Relaxed structures from a DFT study of S substituting for Ni at the (111) twin boundary in MnP-type NiSi

They can include metastable forms and reference structures, such as a clean host or a free molecule. Learned potentials proposed many of the starting structures, and made any amorphous part.

A slab (Ni119SSi120), relaxed in r2SCAN with the first 42 atoms held:
240
Lattice="10.3848 6.2326 0 -7.9396 6.2326 0 0 0 37.08" pbc="T T F"
Si -6.46 6.604 17.323
Si -0.352 6.603 17.323
Si 5.756 6.603 17.323
Ni -4.723 5.061 17.432
Ni 1.385 5.062 17.432
Ni 7.494 5.061 17.432
Si -2.501 4.282 17.643
Si 3.607 4.282 17.643
Si 1.776 10.515 17.643
Ni 2.162 2.571 17.686
Si -0.055 3.265 17.675
Ni 0.33 8.804 17.686
Ni 6.438 8.804 17.686
Si -1.886 9.498 17.675
Si 4.222 9.498 17.675
Si -4.05 7.264 17.844
Si 2.059 7.263 17.844
Si 8.167 7.263 17.844
Ni 0.085 1.333 18.978
Ni -0.811 5.036 18.977
Ni 5.298 5.035 18.977
Ni -1.746 7.565 18.978
Ni 4.362 7.565 18.978
Ni 3.466 11.268 18.977
Si -4.04 7.27 20.108
Si 2.068 7.269 20.108
Si 8.176 7.269 20.108
Ni 2.168 2.575 20.275
Si -0.048 3.268 20.272
Si -2.494 4.283 20.309
Si 3.614 4.283 20.309
Ni 0.337 8.808 20.275
Ni 6.445 8.808 20.275
Si -1.879 9.5 20.272
Si 4.229 9.5 20.272
Si 1.783 10.516 20.309
Ni -4.713 5.064 20.511
Ni 1.395 5.064 20.511
Ni 7.504 5.064 20.511
Si -6.449 6.605 20.629
Si -0.341 6.605 20.629
Si 5.767 6.605 20.629
S -2.18 7.269 6.045
Ni -1.006 1.063 6.507
Ni 3.418 7.205 6.543
Ni -1.79 5.123 6.737
Ni 4.454 4.749 6.877
Ni 2.555 11.144 6.872
Si 0.446 5.201 7.218
Si -5.665 5.286 7.188
Si 6.606 5.292 7.157
Si 4.284 2.64 7.414
Si -1.76 2.957 7.44
Si 2.526 9.024 7.449
Si 5.032 8.234 7.544
Si 0.661 1.942 7.571
Ni 2.147 3.594 7.604
Ni -3.931 3.715 7.585
Si -0.931 8.099 7.608
Ni 0.374 9.901 7.599
Ni 7.167 7.429 7.837
Ni 1.145 7.311 7.94
Si 2.794 5.725 8.002
Si -3.42 5.91 7.984
Ni -5.137 7.368 7.974
Si 8.855 5.849 8.056
Ni 5.071 6.231 8.749
Ni 5.961 3.622 8.761
Ni -7.185 6.221 8.84
Ni -0.971 6.164 8.881
Ni 4.152 9.975 8.927
Ni -0.097 3.707 9.011
Si -4.008 4.034 9.781
Si 2.139 4.01 9.797
Si 0.254 10.255 9.779
Ni -2.253 2.547 9.902
Ni 3.877 2.501 9.945
Ni 2.045 8.777 9.921
Si 6.743 6.994 10.076
Si -1.812 7.983 10.088
Si 4.295 7.996 10.096
Si -0.015 1.74 10.155
Si -5.506 6.979 10.178
Si 0.672 6.999 10.165
Ni -3.24 6.225 10.278
Ni 2.893 6.214 10.277
Ni 8.968 6.213 10.328
Si 4.634 4.657 10.414
Si -1.537 4.659 10.517
Si 2.766 10.904 10.504
Ni -5.373 4.983 11.297
Ni 0.723 4.988 11.273
Ni 6.832 4.997 11.267
Ni 1.679 2.507 11.542
Ni -0.137 8.736 11.524
Ni 5.974 8.732 11.521
Si -2.157 2.806 12.205
Si 3.948 2.826 12.207
Si 2.121 9.052 12.214
Ni -2.279 7.534 12.422
Ni 3.835 7.526 12.427
Ni -0.446 1.282 12.469
Si -3.661 5.764 12.595
Si 2.438 5.762 12.584
Si 8.541 5.751 12.61
Si -6.138 6.746 12.685
Si -0.031 6.746 12.678
Si 6.08 6.751 12.655
Ni -1.425 4.98 12.807
Ni 4.683 4.988 12.758
Ni 2.851 11.212 12.811
Si 0.275 3.452 13.037
Si -1.549 9.696 13.014
Si 4.559 9.675 13.022
Ni -3.562 3.761 13.731
Ni 2.546 3.765 13.727
Ni 0.715 9.987 13.743
Ni -4.406 7.511 13.988
Ni 1.702 7.505 13.99
Ni 7.8 7.504 13.988
Si -0.324 1.558 14.746
Si -2.152 7.791 14.721
Si 3.955 7.789 14.726
Ni -6.544 6.265 14.985
Ni -0.435 6.263 14.983
Ni 5.673 6.265 14.973
Si -1.848 4.518 15.089
Si 4.266 4.52 15.072
Si 2.43 10.75 15.094
Si -4.311 5.505 15.169
Si 1.802 5.503 15.168
Si 7.906 5.504 15.174
Ni 0.405 3.724 15.315
Ni -1.427 9.953 15.3
Ni 4.68 9.954 15.304
Si 2.12 2.205 15.478
Si 0.285 8.43 15.481
Si 6.392 8.435 15.479
Ni -1.721 2.549 16.223
Ni -3.546 8.781 16.215
Ni 2.561 8.778 16.219
Ni -2.575 6.268 16.492
Ni 3.535 6.266 16.491
Ni 9.644 6.267 16.501
Ni -2.56 6.27 21.45
Ni 3.548 6.27 21.451
Ni 9.656 6.27 21.451
Ni -1.707 2.551 21.734
Ni -3.538 8.784 21.734
Ni 2.57 8.783 21.734
Si 2.128 2.2 22.477
Si 0.297 8.432 22.477
Si 6.405 8.432 22.477
Ni 0.418 3.721 22.634
Ni -1.413 9.954 22.634
Ni 4.695 9.954 22.634
Si -4.299 5.506 22.773
Si 1.809 5.505 22.773
Si 7.917 5.506 22.773
Si -1.831 4.523 22.87
Si 4.277 4.523 22.87
Si 2.445 10.755 22.87
Ni -6.534 6.266 22.978
Ni -0.426 6.266 22.979
Ni 5.682 6.266 22.978
Si -0.311 1.56 23.217
Si -2.142 7.792 23.217
Si 3.966 7.792 23.217
Ni -4.396 7.505 23.961
Ni 1.711 7.505 23.961
Ni 7.82 7.505 23.961
Ni -3.55 3.761 24.21
Ni 2.558 3.761 24.211
Ni 0.727 9.994 24.21
Si 0.298 3.45 24.923
Si -1.534 9.683 24.923
Si 4.574 9.683 24.923
Ni -1.416 4.988 25.171
Ni 4.692 4.988 25.171
Ni 2.861 11.221 25.171
Si -3.66 5.759 25.341
Si 2.448 5.759 25.341
Si 8.556 5.759 25.341
Si -6.112 6.742 25.293
Si -0.004 6.742 25.293
Si 6.104 6.742 25.293
Ni -0.422 1.29 25.507
Ni -2.253 7.523 25.507
Ni 3.855 7.523 25.507
Si -2.144 2.816 25.722
Si 3.964 2.816 25.722
Si 2.132 9.049 25.722
Ni 1.709 2.498 26.433
Ni -0.123 8.73 26.433
Ni 5.986 8.73 26.433
Ni -5.366 4.978 26.662
Ni 0.742 4.978 26.662
Ni 6.85 4.978 26.662
Si -1.503 4.681 27.48
Si 4.605 4.681 27.48
Si 2.774 10.913 27.48
Ni -3.213 6.213 27.618
Ni 2.895 6.213 27.619
Ni 9.003 6.213 27.618
Si 0.033 1.729 27.831
Si -1.799 7.962 27.831
Si 4.309 7.962 27.831
Si -5.475 6.952 27.867
Si 0.634 6.952 27.867
Si 6.742 6.952 27.867
Ni -2.242 2.5 27.985
Ni 3.866 2.5 27.985
Ni 2.035 8.732 27.985
Si -3.955 4.054 28.172
Si 2.154 4.055 28.172
Si 0.322 10.287 28.172
Ni -0.107 3.716 28.951
Ni 6.001 3.716 28.951
Ni 4.17 9.948 28.951
Ni -7.186 6.203 29.249
Ni -1.078 6.203 29.249
Ni 5.03 6.203 29.249
Si -3.223 5.887 30.005
Si 2.885 5.887 30.006
Si 8.993 5.887 30.006
Ni -5.084 7.358 30.093
Ni 1.024 7.358 30.093
Ni 7.132 7.358 30.094
Si -1.765 2.759 30.346
Si 4.343 2.76 30.346
Ni -3.907 3.616 30.337
Ni 2.201 3.616 30.337
Si 2.512 8.992 30.346
Ni 0.37 9.849 30.337
Si 0.618 1.974 30.392
Si -1.213 8.207 30.391
Si 4.895 8.207 30.392
Si -5.507 5.21 30.597
Si 0.601 5.211 30.597
Si 6.709 5.211 30.597

A slab (Ni119SSi120), relaxed in r2SCAN with the first 42 atoms held:
240
Lattice="10.3848 6.2326 0 -7.9396 6.2326 0 0 0 37.08" pbc="T T F"
Si -6.46 6.604 17.323
Si -0.352 6.603 17.323
Si 5.756 6.603 17.323
Ni -4.723 5.061 17.432
Ni 1.385 5.062 17.432
Ni 7.494 5.061 17.432
Si -2.501 4.282 17.643
Si 3.607 4.282 17.643
Si 1.776 10.515 17.643
Ni 2.162 2.571 17.686
Si -0.055 3.265 17.675
Ni 0.33 8.804 17.686
Ni 6.438 8.804 17.686
Si -1.886 9.498 17.675
Si 4.222 9.498 17.675
Si -4.05 7.264 17.844
Si 2.059 7.263 17.844
Si 8.167 7.263 17.844
Ni 0.085 1.333 18.978
Ni -0.811 5.036 18.977
Ni 5.298 5.035 18.977
Ni -1.746 7.565 18.978
Ni 4.362 7.565 18.978
Ni 3.466 11.268 18.977
Si -4.04 7.27 20.108
Si 2.068 7.269 20.108
Si 8.176 7.269 20.108
Ni 2.168 2.575 20.275
Si -0.048 3.268 20.272
Si -2.494 4.283 20.309
Si 3.614 4.283 20.309
Ni 0.337 8.808 20.275
Ni 6.445 8.808 20.275
Si -1.879 9.5 20.272
Si 4.229 9.5 20.272
Si 1.783 10.516 20.309
Ni -4.713 5.064 20.511
Ni 1.395 5.064 20.511
Ni 7.504 5.064 20.511
Si -6.449 6.605 20.629
Si -0.341 6.605 20.629
Si 5.767 6.605 20.629
S 5.183 5.642 5.469
Ni -0.966 0.999 6.478
Ni 3.694 6.989 6.481
Ni -2.853 7.378 6.531
Ni -1.709 4.917 6.848
Ni 2.599 11.06 6.875
Si 0.486 5.202 7.183
Si -5.622 5.268 7.201
Si 6.41 5.31 7.195
Si 2.579 8.918 7.396
Si 0.697 1.904 7.53
Si -1.783 2.809 7.465
Si -1.089 8.163 7.508
Si 4.26 2.955 7.561
Ni -3.919 3.685 7.629
Ni 0.355 9.843 7.558
Ni 2.112 3.606 7.658
Si 5.049 8.219 7.664
Ni 1.108 7.312 7.841
Ni -5.071 7.394 7.877
Ni 7.169 7.367 7.944
Si 2.809 5.712 8.015
Si 8.83 5.77 7.964
Si -3.342 5.865 8.037
Ni -7.161 6.209 8.803
Ni -1.022 6.221 8.78
Ni 5.036 6.218 8.844
Ni -0.145 3.704 8.938
Ni 5.983 3.741 8.878
Ni 4.133 9.969 8.93
Si 2.101 3.999 9.821
Si -4.009 4.058 9.805
Si 0.277 10.246 9.759
Ni -2.252 2.556 9.928
Ni 2.03 8.76 9.908
Ni 3.87 2.507 9.957
Si -0.005 1.742 10.111
Si -5.486 6.984 10.109
Si 0.652 6.975 10.087
Si -1.803 7.995 10.079
Si 4.26 8.016 10.143
Ni 8.936 6.221 10.246
Si 6.727 7.02 10.151
Ni -3.23 6.233 10.317
Ni 2.883 6.205 10.302
Si 4.597 4.649 10.472
Si -1.509 4.689 10.483
Si 2.735 10.919 10.483
Ni -5.402 4.999 11.284
Ni 0.726 4.994 11.285
Ni 6.823 4.99 11.251
Ni 1.678 2.491 11.547
Ni -0.128 8.729 11.517
Ni 5.969 8.75 11.542
Si -2.16 2.822 12.216
Si 3.947 2.817 12.225
Si 2.121 9.048 12.203
Ni -0.456 1.288 12.437
Ni -2.274 7.531 12.425
Ni 3.835 7.525 12.449
Si -3.68 5.761 12.604
Si 2.437 5.76 12.602
Si 8.543 5.751 12.57
Si -6.146 6.743 12.677
Si -0.024 6.749 12.664
Si 6.084 6.746 12.671
Ni -1.431 4.995 12.789
Ni 4.682 4.984 12.787
Ni 2.846 11.211 12.796
Si 0.271 3.457 13.025
Si -1.542 9.689 13.009
Si 4.558 9.691 13.034
Ni -3.558 3.763 13.747
Ni 2.543 3.761 13.739
Ni 0.716 9.992 13.729
Ni -4.412 7.508 13.991
Ni 1.699 7.51 13.988
Ni 7.811 7.5 13.99
Si -0.322 1.555 14.729
Si -2.155 7.79 14.722
Si 3.953 7.792 14.738
Ni -6.545 6.261 14.984
Ni -0.436 6.268 14.977
Ni 5.673 6.265 14.977
Si -1.843 4.523 15.087
Si 4.263 4.52 15.083
Si 2.43 10.749 15.086
Si -4.309 5.506 15.174
Si 1.797 5.507 15.172
Si 7.907 5.499 15.165
Ni 0.403 3.721 15.306
Ni -1.428 9.954 15.3
Ni 4.682 9.954 15.315
Si 2.114 2.199 15.482
Si 0.284 8.436 15.477
Si 6.395 8.431 15.479
Ni -1.717 2.548 16.219
Ni -3.547 8.781 16.217
Ni 2.558 8.78 16.222
Ni -2.572 6.27 16.496
Ni 3.536 6.266 16.497
Ni 9.638 6.266 16.49
Ni -2.56 6.27 21.451
Ni 3.548 6.27 21.45
Ni 9.656 6.27 21.451
Ni -1.707 2.551 21.734
Ni -3.538 8.784 21.734
Ni 2.57 8.784 21.734
Si 2.128 2.2 22.477
Si 0.296 8.432 22.477
Si 6.405 8.432 22.476
Ni 0.418 3.721 22.634
Ni -1.413 9.954 22.634
Ni 4.695 9.954 22.634
Si -4.299 5.506 22.773
Si 1.809 5.506 22.773
Si 7.917 5.506 22.773
Si -1.832 4.523 22.87
Si 4.276 4.523 22.87
Si 2.445 10.756 22.87
Ni -6.535 6.267 22.979
Ni -0.426 6.266 22.978
Ni 5.682 6.266 22.979
Si -0.311 1.56 23.217
Si -2.142 7.793 23.217
Si 3.966 7.793 23.217
Ni -4.397 7.505 23.961
Ni 1.711 7.505 23.961
Ni 7.819 7.505 23.96
Ni -3.55 3.761 24.211
Ni 2.558 3.762 24.21
Ni 0.727 9.994 24.21
Si 0.297 3.451 24.923
Si -1.534 9.684 24.923
Si 4.574 9.684 24.923
Ni -1.416 4.989 25.171
Ni 4.692 4.989 25.171
Ni 2.86 11.222 25.171
Si -3.66 5.759 25.341
Si 2.448 5.759 25.341
Si 8.556 5.759 25.341
Si -6.112 6.743 25.293
Si -0.005 6.742 25.293
Si 6.104 6.743 25.293
Ni -0.422 1.291 25.507
Ni -2.254 7.523 25.507
Ni 3.855 7.523 25.507
Si -2.145 2.816 25.722
Si 3.964 2.816 25.722
Si 2.132 9.049 25.722
Ni 1.708 2.498 26.433
Ni -0.123 8.731 26.433
Ni 5.985 8.731 26.433
Ni -5.367 4.978 26.662
Ni 0.741 4.978 26.662
Ni 6.85 4.978 26.662
Si -1.504 4.681 27.48
Si 4.605 4.681 27.48
Si 2.773 10.914 27.48
Ni -3.214 6.213 27.618
Ni 2.894 6.213 27.619
Ni 9.003 6.213 27.618
Si 0.032 1.73 27.831
Si -1.799 7.963 27.831
Si 4.309 7.962 27.831
Si -5.475 6.953 27.867
Si 0.633 6.953 27.867
Si 6.741 6.953 27.867
Ni -2.242 2.5 27.985
Ni 3.866 2.5 27.985
Ni 2.034 8.733 27.985
Si -3.955 4.055 28.172
Si 2.153 4.055 28.172
Si 0.322 10.288 28.172
Ni -0.107 3.716 28.951
Ni 6.001 3.716 28.951
Ni 4.169 9.949 28.951
Ni -7.186 6.204 29.249
Ni -1.078 6.204 29.249
Ni 5.03 6.204 29.25
Si -3.224 5.888 30.006
Si 2.885 5.888 30.006
Si 8.993 5.888 30.005
Ni -5.085 7.359 30.093
Ni 1.023 7.359 30.093
Ni 7.131 7.359 30.094
Si -1.765 2.76 30.346
Si 4.343 2.76 30.346
Ni -3.907 3.617 30.337
Ni 2.201 3.616 30.337
Si 2.511 8.992 30.346
Ni 0.369 9.849 30.337
Si 0.618 1.975 30.392
Si -1.213 8.207 30.392
Si 4.895 8.207 30.392
Si -5.507 5.211 30.597
Si 0.601 5.211 30.597
Si 6.709 5.211 30.597

A slab (Ni119SSi120), relaxed in r2SCAN with the first 42 atoms held:
240
Lattice="10.3848 6.2326 0 -7.9396 6.2326 0 0 0 37.08" pbc="T T F"
Si -6.46 6.604 17.323
Si -0.352 6.603 17.323
Si 5.756 6.603 17.323
Ni -4.723 5.061 17.432
Ni 1.385 5.062 17.432
Ni 7.494 5.061 17.432
Si -2.501 4.282 17.643
Si 3.607 4.282 17.643
Si 1.776 10.515 17.643
Ni 2.162 2.571 17.686
Si -0.055 3.265 17.675
Ni 0.33 8.804 17.686
Ni 6.438 8.804 17.686
Si -1.886 9.498 17.675
Si 4.222 9.498 17.675
Si -4.05 7.264 17.844
Si 2.059 7.263 17.844
Si 8.167 7.263 17.844
Ni 0.085 1.333 18.978
Ni -0.811 5.036 18.977
Ni 5.298 5.035 18.977
Ni -1.746 7.565 18.978
Ni 4.362 7.565 18.978
Ni 3.466 11.268 18.977
Si -4.04 7.27 20.108
Si 2.068 7.269 20.108
Si 8.176 7.269 20.108
Ni 2.168 2.575 20.275
Si -0.048 3.268 20.272
Si -2.494 4.283 20.309
Si 3.614 4.283 20.309
Ni 0.337 8.808 20.275
Ni 6.445 8.808 20.275
Si -1.879 9.5 20.272
Si 4.229 9.5 20.272
Si 1.783 10.516 20.309
Ni -4.713 5.064 20.511
Ni 1.395 5.064 20.511
Ni 7.504 5.064 20.511
Si -6.449 6.605 20.629
Si -0.341 6.605 20.629
Si 5.767 6.605 20.629
S 3.465 4.622 6.156
Ni -0.977 0.945 6.483
Ni -2.812 7.302 6.539
Ni 3.493 6.96 6.573
Ni -1.779 4.882 6.851
Ni 2.598 11.074 6.887
Si -5.627 5.275 7.172
Si 0.362 5.29 7.167
Si 6.668 5.198 7.314
Si -1.814 2.771 7.425
Si 2.561 8.921 7.381
Si 0.685 1.884 7.521
Si 4.343 2.93 7.468
Si -1.121 8.223 7.513
Ni -3.951 3.657 7.613
Ni 2.033 3.663 7.582
Si 5.003 8.181 7.596
Ni 0.393 9.856 7.628
Ni 7.13 7.34 7.842
Ni 1.013 7.365 7.825
Ni -5.071 7.421 7.859
Si -3.385 5.84 8.052
Si 8.926 5.815 8.099
Si 2.635 5.82 8.153
Ni -7.131 6.211 8.823
Ni -1.099 6.247 8.775
Ni 5.045 6.191 8.773
Ni -0.181 3.696 8.877
Ni 5.979 3.726 8.949
Ni 4.14 9.942 8.902
Si -4.011 4.033 9.794
Si 2.053 3.993 9.793
Si 0.28 10.255 9.811
Ni -2.257 2.53 9.906
Ni 3.848 2.563 9.897
Ni 2.027 8.742 9.899
Si 0 1.761 10.119
Si -5.468 7.01 10.112
Si 0.614 6.973 10.086
Si 6.742 6.98 10.094
Si -1.83 7.993 10.126
Si 4.28 7.985 10.112
Ni -3.245 6.232 10.318
Ni 2.88 6.204 10.357
Ni 8.999 6.212 10.355
Si -1.512 4.684 10.463
Si 4.6 4.678 10.476
Si 2.767 10.88 10.476
Ni -5.395 4.998 11.267
Ni 0.716 4.991 11.288
Ni 6.827 4.99 11.281
Ni 1.693 2.5 11.54
Ni -0.136 8.723 11.535
Ni 5.969 8.73 11.524
Si -2.159 2.81 12.198
Si 3.953 2.812 12.199
Si 2.119 9.038 12.199
Ni -0.442 1.293 12.449
Ni -2.273 7.521 12.446
Ni 3.835 7.518 12.442
Si -3.676 5.754 12.6
Si 2.429 5.75 12.623
Si 8.539 5.757 12.619
Si -6.135 6.744 12.666
Si -0.028 6.74 12.669
Si 6.083 6.747 12.665
Ni -1.427 4.978 12.781
Ni 4.682 4.984 12.783
Ni 2.846 11.211 12.778
Si 0.281 3.45 13.032
Si -1.55 9.681 13.029
Si 4.56 9.685 13.017
Ni -3.558 3.756 13.732
Ni 2.555 3.75 13.742
Ni 0.719 9.986 13.734
Ni -4.409 7.501 13.988
Ni 1.697 7.506 13.987
Ni 7.805 7.506 13.989
Si -0.322 1.558 14.735
Si -2.152 7.787 14.733
Si 3.952 7.789 14.731
Ni -6.545 6.262 14.975
Ni -0.435 6.26 14.982
Ni 5.673 6.265 14.978
Si -1.844 4.516 15.081
Si 4.267 4.519 15.083
Si 2.433 10.75 15.081
Si -4.309 5.499 15.169
Si 1.8 5.501 15.174
Si 7.906 5.502 15.173
Ni 0.406 3.72 15.314
Ni -1.426 9.952 15.311
Ni 4.679 9.953 15.303
Si 2.117 2.196 15.48
Si 0.285 8.431 15.48
Si 6.393 8.435 15.479
Ni -1.718 2.547 16.22
Ni -3.55 8.78 16.217
Ni 2.559 8.78 16.219
Ni -2.575 6.265 16.493
Ni 3.536 6.266 16.496
Ni 9.644 6.265 16.496
Ni -2.56 6.27 21.45
Ni 3.548 6.27 21.451
Ni 9.656 6.27 21.451
Ni -1.708 2.551 21.734
Ni -3.539 8.784 21.734
Ni 2.569 8.784 21.734
Si 2.127 2.201 22.477
Si 0.296 8.434 22.477
Si 6.404 8.433 22.477
Ni 0.418 3.722 22.634
Ni -1.414 9.955 22.634
Ni 4.694 9.955 22.634
Si -4.3 5.507 22.773
Si 1.808 5.507 22.773
Si 7.916 5.507 22.773
Si -1.832 4.524 22.87
Si 4.276 4.524 22.87
Si 2.444 10.757 22.87
Ni -6.535 6.267 22.979
Ni -0.427 6.267 22.979
Ni 5.681 6.267 22.979
Si -0.311 1.561 23.217
Si -2.143 7.794 23.217
Si 3.965 7.793 23.217
Ni -4.398 7.507 23.961
Ni 1.711 7.507 23.961
Ni 7.819 7.507 23.961
Ni -3.551 3.763 24.211
Ni 2.557 3.763 24.211
Ni 0.726 9.995 24.211
Si 0.296 3.452 24.923
Si -1.535 9.685 24.923
Si 4.573 9.685 24.923
Ni -1.417 4.99 25.171
Ni 4.691 4.99 25.171
Ni 2.859 11.223 25.171
Si -3.662 5.761 25.341
Si 2.447 5.761 25.341
Si 8.555 5.76 25.342
Si -6.114 6.744 25.293
Si -0.005 6.744 25.293
Si 6.103 6.744 25.293
Ni -0.423 1.292 25.507
Ni -2.255 7.525 25.507
Ni 3.854 7.525 25.507
Si -2.146 2.818 25.722
Si 3.962 2.818 25.723
Si 2.131 9.05 25.723
Ni 1.707 2.5 26.434
Ni -0.124 8.733 26.434
Ni 5.984 8.733 26.433
Ni -5.368 4.98 26.662
Ni 0.74 4.98 26.662
Ni 6.848 4.98 26.663
Si -1.505 4.683 27.48
Si 4.603 4.683 27.48
Si 2.772 10.916 27.48
Ni -3.215 6.215 27.619
Ni 2.893 6.215 27.619
Ni 9.001 6.215 27.619
Si 0.031 1.732 27.831
Si -1.801 7.965 27.831
Si 4.307 7.965 27.831
Si -5.477 6.955 27.867
Si 0.632 6.955 27.867
Si 6.74 6.955 27.867
Ni -2.244 2.502 27.985
Ni 3.864 2.502 27.986
Ni 2.033 8.735 27.986
Si -3.957 4.057 28.172
Si 2.152 4.057 28.172
Si 0.32 10.29 28.172
Ni -0.109 3.719 28.952
Ni 5.999 3.718 28.952
Ni 4.168 9.951 28.952
Ni -7.188 6.206 29.25
Ni -1.08 6.206 29.25
Ni 5.028 6.206 29.25
Si -3.226 5.89 30.006
Si 2.882 5.89 30.006
Si 8.991 5.89 30.006
Ni -5.087 7.361 30.094
Ni 1.021 7.361 30.094
Ni 7.13 7.361 30.094
Si -1.767 2.763 30.346
Si 4.341 2.762 30.347
Ni -3.909 3.619 30.337
Ni 2.199 3.619 30.337
Si 2.509 8.995 30.346
Ni 0.367 9.852 30.337
Si 0.616 1.977 30.392
Si -1.216 8.209 30.392
Si 4.893 8.21 30.392
Si -5.509 5.214 30.598
Si 0.599 5.213 30.598
Si 6.707 5.214 30.598
